Relaxed structures: P-3m1 Ge2Sb2Te5(0001) on Fm-3m CaF2(111)

3 cells of Ge2Sb2Te5(0001) on 4 of CaF2(111), with [10-10] along [10-1]; the film is strained by +4.4% and +4.4% in the plane and −4.3% along its normal. The learned potential PET-MAD placed the film on the substrate, for up to three pairs of terminations. DFT then relaxed up to 6 Å on each side of the interface, with the rest of the substrate held and the rest of the film rigid, and the same atoms of each slab alone.

The strained slab of P-3m1 Ge2Sb2Te5(0001) alone (12 Ge, 12 Sb and 30 Te atoms), relaxed in r2SCAN+rVV10:
54
Lattice="7.6747 0 0 -3.8374 6.6465 0 0 0 44.8" pbc="T T F"
Te 6.935 1 7.225
Te 3.098 3.216 7.224
Te -0.74 5.431 7.224
Sb 1.661 0.965 8.845
Sb 5.498 3.18 8.845
Sb 1.661 5.396 8.845
Te 4.382 1.004 10.795
Te 0.545 3.22 10.794
Te 4.382 5.436 10.794
Ge 6.666 0.956 12.436
Ge 2.829 3.171 12.436
Ge -1.009 5.387 12.436
Te 1.804 0.997 14.099
Te 5.642 3.213 14.099
Te 1.804 5.428 14.099
Ge 4.096 0.955 15.784
Ge 0.258 3.171 15.784
Ge 4.096 5.386 15.784
Te 6.9 0.994 17.402
Te 3.063 3.209 17.402
Te -0.775 5.425 17.402
Sb 1.608 0.969 19.348
Sb 5.445 3.184 19.348
Sb 1.608 5.4 19.348
Te 4.31 0.987 20.952
Te 0.473 3.202 20.952
Te 4.31 5.418 20.952
Te 6.878 0.989 23.832
Te 3.041 3.205 23.832
Te -0.796 5.42 23.832
Sb 1.636 0.966 25.457
Sb 5.474 3.181 25.457
Sb 1.636 5.396 25.457
Te 4.351 0.997 27.389
Te 0.514 3.212 27.389
Te 4.351 5.428 27.389
Ge 6.666 0.956 29.022
Ge 2.829 3.171 29.022
Ge -1.009 5.387 29.022
Te 1.804 0.997 30.685
Te 5.642 3.213 30.685
Te 1.804 5.428 30.685
Ge 4.096 0.955 32.37
Ge 0.258 3.171 32.37
Ge 4.096 5.386 32.37
Te 6.92 1 34.018
Te 3.083 3.216 34.018
Te -0.754 5.431 34.018
Sb 1.623 0.977 35.967
Sb 5.46 3.193 35.967
Sb 1.623 5.408 35.967
Te 4.349 0.995 37.586
Te 0.511 3.211 37.586
Te 4.349 5.426 37.586
